Relaxed structures: Fm-3m KF(100) on P-62m CaP(10-10)

6 cells of KF(100) on 2 of CaP(10-10), with [011] along [1-210]; the film is strained by +2.2% and +1.9% in the plane and −0.5% along its normal. The learned potential PET-MAD placed the film on the substrate, for up to three pairs of terminations. DFT then relaxed up to 6 Å on each side of the interface, with the rest of the substrate held and the rest of the film rigid, and the same atoms of each slab alone.

The interface (48 Ca, 42 F, 42 K and 48 P atoms), relaxed in r2SCAN+rVV10:
180
Lattice="0 7.626 0 -11.4084 0 0 0 0 57.6" pbc="T T F"
Ca -8.556 5.466 7.258
Ca -2.852 5.466 7.258
P -10.304 7.566 7.292
P -6.817 7.575 7.291
P -4.599 7.566 7.292
P -1.113 7.575 7.291
Ca -5.704 2.434 7.534
Ca 0.001 2.434 7.534
Ca -8.556 1.046 9.425
Ca -2.852 1.046 9.425
P -9.682 3.79 9.378
P -7.43 3.786 9.375
P -3.978 3.79 9.378
P -1.726 3.786 9.375
Ca -5.707 6.144 9.494
Ca -0.003 6.144 9.494
Ca -5.704 2.622 11.488
Ca 0 2.622 11.488
P -10.261 0 11.638
P -6.852 0 11.638
P -4.557 0 11.638
P -1.147 0 11.638
Ca -8.556 5.176 11.798
Ca -2.852 5.176 11.798
Ca -8.556 1.363 13.68
Ca -2.852 1.363 13.68
P -10.261 3.813 13.84
P -6.852 3.813 13.84
P -4.557 3.813 13.84
P -1.147 3.813 13.84
Ca -5.704 6.451 14.006
Ca 0 6.451 14.006
P -9.674 0 16.041
P -7.439 0 16.041
P -3.97 0 16.041
P -1.734 0 16.041
Ca -5.704 2.349 16.041
Ca 0 2.349 16.041
Ca -8.556 4.9 16.041
Ca -2.852 4.9 16.041
Ca -5.704 6.451 18.076
Ca 0 6.451 18.076
P -10.261 3.813 18.242
P -6.852 3.813 18.242
P -4.557 3.813 18.242
P -1.147 3.813 18.242
Ca -8.556 1.363 18.402
Ca -2.852 1.363 18.402
Ca -8.556 5.176 20.284
Ca -2.852 5.176 20.284
P -10.261 0 20.444
P -6.852 0 20.444
P -4.557 0 20.444
P -1.147 0 20.444
Ca -5.704 2.638 20.611
Ca 0 2.638 20.611
Ca -8.556 1.087 22.645
Ca -2.852 1.087 22.645
P -9.674 3.813 22.645
P -7.439 3.813 22.645
P -3.97 3.813 22.645
P -1.734 3.813 22.645
Ca -5.704 6.162 22.645
Ca 0 6.162 22.645
Ca -5.704 2.638 24.68
Ca 0 2.638 24.68
P -10.261 0 24.847
P -6.852 0 24.847
P -4.557 0 24.847
P -1.147 0 24.847
Ca -8.556 5.176 25.006
Ca -2.852 5.176 25.006
Ca -2.852 1.375 26.836
Ca -8.556 1.366 26.945
P -10.241 3.814 27.03
P -6.871 3.814 27.03
P -4.566 3.818 27.022
P -1.137 3.818 27.022
Ca -11.38 6.442 27.205
Ca -5.732 6.442 27.205
P -3.965 7.597 29.127
P -1.738 7.597 29.127
Ca -5.695 2.372 29.233
Ca -0.008 2.372 29.233
Ca -2.852 4.803 29.236
Ca -8.556 4.944 29.306
P -9.684 0.042 29.391
P -7.428 0.042 29.391
Ca -5.463 6.356 31.16
Ca -0.24 6.356 31.16
P -10.319 3.904 31.364
P -6.792 3.903 31.366
Ca -2.852 1.294 31.466
P -4.529 3.708 31.471
P -1.174 3.708 31.471
Ca -8.556 1.726 31.567
F -4.503 0.086 32.698
F -1.201 0.086 32.699
F -8.556 1.323 33.862
K -2.852 3.936 34.175
K -10.425 3.655 34.383
K -6.688 3.655 34.385
K -10.422 7.104 34.377
K -6.69 7.102 34.373
K -2.852 6.989 34.489
F -8.557 5.428 34.839
F -4.846 5.429 34.869
F -0.858 5.43 34.869
K -8.555 1.525 37.147
F -10.457 3.362 37.197
F -6.652 3.362 37.197
F -2.85 3.379 37.19
F -10.473 7.339 37.173
F -6.637 7.339 37.172
F -2.85 7.331 37.196
K -4.747 1.547 37.273
K -0.954 1.547 37.274
K -8.554 5.349 37.273
K -4.765 5.333 37.288
K -0.935 5.332 37.288
F -8.556 1.53 39.854
F -4.753 1.53 39.854
F -0.95 1.53 39.854
K -10.457 3.436 39.854
K -6.654 3.436 39.854
K -2.851 3.436 39.854
F -8.556 5.343 39.854
F -4.753 5.343 39.854
F -0.95 5.343 39.854
K -10.457 7.249 39.854
K -6.654 7.249 39.854
K -2.851 7.249 39.854
K -8.556 1.53 42.478
K -4.753 1.53 42.478
K -0.95 1.53 42.478
F -10.457 3.436 42.478
F -6.654 3.436 42.478
F -2.851 3.436 42.478
K -8.556 5.343 42.478
K -4.753 5.343 42.478
K -0.95 5.343 42.478
F -10.457 7.249 42.478
F -6.654 7.249 42.478
F -2.851 7.249 42.478
F -8.556 1.53 45.103
F -4.753 1.53 45.103
F -0.95 1.53 45.103
K -10.457 3.436 45.103
K -6.654 3.436 45.103
K -2.851 3.436 45.103
F -8.556 5.343 45.103
F -4.753 5.343 45.103
F -0.95 5.343 45.103
K -10.457 7.249 45.103
K -6.654 7.249 45.103
K -2.851 7.249 45.103
K -8.546 1.538 47.731
K -4.743 1.538 47.731
K -0.94 1.538 47.731
F -10.457 3.439 47.744
F -6.654 3.439 47.744
F -2.852 3.439 47.744
K -8.546 5.351 47.731
K -4.743 5.351 47.731
K -0.94 5.351 47.731
F -10.457 7.252 47.744
F -6.654 7.252 47.744
F -2.852 7.252 47.744
F -8.556 1.528 50.338
F -4.753 1.528 50.338
F -0.95 1.528 50.338
F -8.556 5.341 50.338
F -4.753 5.341 50.338
F -0.95 5.341 50.338
K -10.457 3.436 50.359
K -6.654 3.436 50.359
K -2.851 3.436 50.359
K -10.457 7.249 50.359
K -6.654 7.249 50.359
K -2.851 7.249 50.359

The strained slab of Fm-3m KF(100) alone (42 F and 42 K atoms), relaxed in r2SCAN+rVV10:
84
Lattice="0 7.626 0 -11.4084 0 0 0 0 28.8" pbc="T T F"
F -8.553 1.5 6.538
F -4.75 1.5 6.538
F -0.947 1.5 6.538
K -10.454 3.407 6.52
K -6.651 3.407 6.52
K -2.848 3.407 6.52
F -8.553 5.313 6.538
F -4.75 5.313 6.538
F -0.947 5.313 6.538
K -10.454 7.22 6.52
K -6.651 7.22 6.52
K -2.848 7.22 6.52
F -10.455 3.407 9.141
F -6.652 3.407 9.141
F -2.849 3.407 9.141
F -10.455 7.22 9.141
F -6.652 7.22 9.141
F -2.849 7.22 9.141
K -8.553 1.5 9.151
K -4.75 1.5 9.151
K -0.947 1.5 9.151
K -8.553 5.313 9.151
K -4.75 5.313 9.151
K -0.947 5.313 9.151
F -8.552 1.5 11.775
F -4.75 1.5 11.775
F -0.947 1.5 11.775
K -10.454 3.406 11.775
K -6.651 3.406 11.775
K -2.848 3.406 11.775
F -8.552 5.313 11.775
F -4.75 5.313 11.775
F -0.947 5.313 11.775
K -10.454 7.219 11.775
K -6.651 7.219 11.775
K -2.848 7.219 11.775
K -8.552 1.5 14.4
K -4.75 1.5 14.4
K -0.947 1.5 14.4
F -10.454 3.406 14.4
F -6.651 3.406 14.4
F -2.848 3.406 14.4
K -8.552 5.313 14.4
K -4.75 5.313 14.4
K -0.947 5.313 14.4
F -10.454 7.219 14.4
F -6.651 7.219 14.4
F -2.848 7.219 14.4
F -8.552 1.5 17.025
F -4.75 1.5 17.025
F -0.947 1.5 17.025
K -10.454 3.406 17.025
K -6.651 3.406 17.025
K -2.848 3.406 17.025
F -8.552 5.313 17.025
F -4.75 5.313 17.025
F -0.947 5.313 17.025
K -10.454 7.219 17.025
K -6.651 7.219 17.025
K -2.848 7.219 17.025
K -8.543 1.508 19.653
K -4.74 1.508 19.653
K -0.937 1.508 19.653
F -10.454 3.409 19.665
F -6.651 3.409 19.665
F -2.848 3.409 19.665
K -8.543 5.321 19.653
K -4.74 5.321 19.653
K -0.937 5.321 19.653
F -10.454 7.222 19.665
F -6.651 7.222 19.665
F -2.848 7.222 19.665
F -8.553 1.498 22.259
F -4.75 1.498 22.259
F -0.947 1.498 22.259
K -10.454 3.406 22.28
K -6.651 3.406 22.28
K -2.848 3.406 22.28
F -8.553 5.311 22.259
F -4.75 5.311 22.259
F -0.947 5.311 22.259
K -10.454 7.219 22.28
K -6.651 7.219 22.28
K -2.848 7.219 22.28
